Relaxed point defects in VMoO5 (P4/n)

Each is one defect in a periodic cell, named by the atoms that it adds and removes. Nearby atoms may have rearranged, and its site needn't be the most stable one. Unless it was free, the lattice is the bulk crystal's, which may come from another functional.

One Mo vacancy (Mo11O60V12), relaxed in r2SCAN+rVV10:
83
Lattice="-6.5449 6.5449 -4.1637 6.5449 6.5449 -4.1637 13.0898 6.5449 -16.6548" pbc="T T T"
O 11.123 16.161 -21.886
O 14.729 14.703 -21.666
V 8.201 14.925 -20.274
V 14.734 14.72 -20.065
O 8.536 16.467 -20.107
O 10.024 14.368 -19.761
O 7.845 12.846 -19.72
O 14.376 12.839 -19.703
O 12.83 15.046 -19.739
Mo 8.176 11.458 -18.744
Mo 11.418 14.732 -18.741
Mo 14.726 11.483 -18.639
O 11.112 9.637 -17.694
O 6.78 11.111 -17.72
O 13.23 11.157 -17.715
O 9.62 11.789 -17.733
O 16.182 11.856 -17.724
O 5.284 13.343 -17.714
O 11.763 13.308 -17.731
O 8.189 14.703 -17.577
V 4.925 11.479 -17.262
V 11.434 11.472 -17.311
V 8.188 14.704 -15.994
O 4.944 11.474 -15.67
O 11.422 11.491 -15.73
O 10.08 7.808 -15.575
O 12.874 8.517 -15.595
O 8.552 10.043 -15.592
O 7.849 12.902 -15.603
O 6.34 15.05 -15.615
Mo 11.472 8.196 -14.567
Mo 8.19 11.453 -14.575
Mo 4.926 14.691 -14.591
O 4.579 9.586 -13.554
O 11.068 9.593 -13.564
O 6.802 11.116 -13.59
O 9.583 11.789 -13.585
O 5.307 13.318 -13.555
O 8.185 8.185 -13.533
O 3.197 11.815 -13.29
V 4.735 11.488 -13.084
V 8.151 7.994 -11.898
O 7.823 6.465 -11.631
O 4.974 11.441 -11.455
O 3.49 7.843 -11.448
O 10.05 7.852 -11.423
O 6.306 8.543 -11.428
O 1.962 9.965 -11.448
O 8.501 10.041 -11.387
Mo 1.629 11.46 -10.527
Mo 4.915 8.162 -10.422
O 0.256 11.127 -9.479
O 3.023 11.781 -9.503
O 5.211 6.773 -9.383
O 4.546 9.567 -9.431
O 1.638 8.177 -9.284
O 8.172 8.284 -9.196
O 6.607 4.547 -9.143
V 5.074 4.873 -8.896
V 1.632 8.18 -7.686
V 8.178 8.216 -7.606
O 4.862 4.917 -7.264
O 1.319 6.335 -7.251
O 7.819 6.341 -7.326
O -3.026 7.877 -7.268
O -0.215 8.531 -7.252
O 6.285 8.571 -7.257
O 1.958 10.041 -7.268
O 3.495 7.888 -7.247
Mo 1.634 4.897 -6.249
Mo -1.631 8.21 -6.244
Mo 4.898 8.219 -6.237
O 4.621 3.006 -5.254
O 5.238 6.804 -5.253
O 0.226 4.575 -5.219
O 3.034 5.227 -5.213
O -1.308 6.798 -5.238
V -1.648 4.911 -4.935
V 4.917 4.905 -4.929
O -1.704 4.898 -3.336
O 4.967 4.899 -3.331
O 1.966 3.543 -2.997
O 1.6 1.559 -1.073
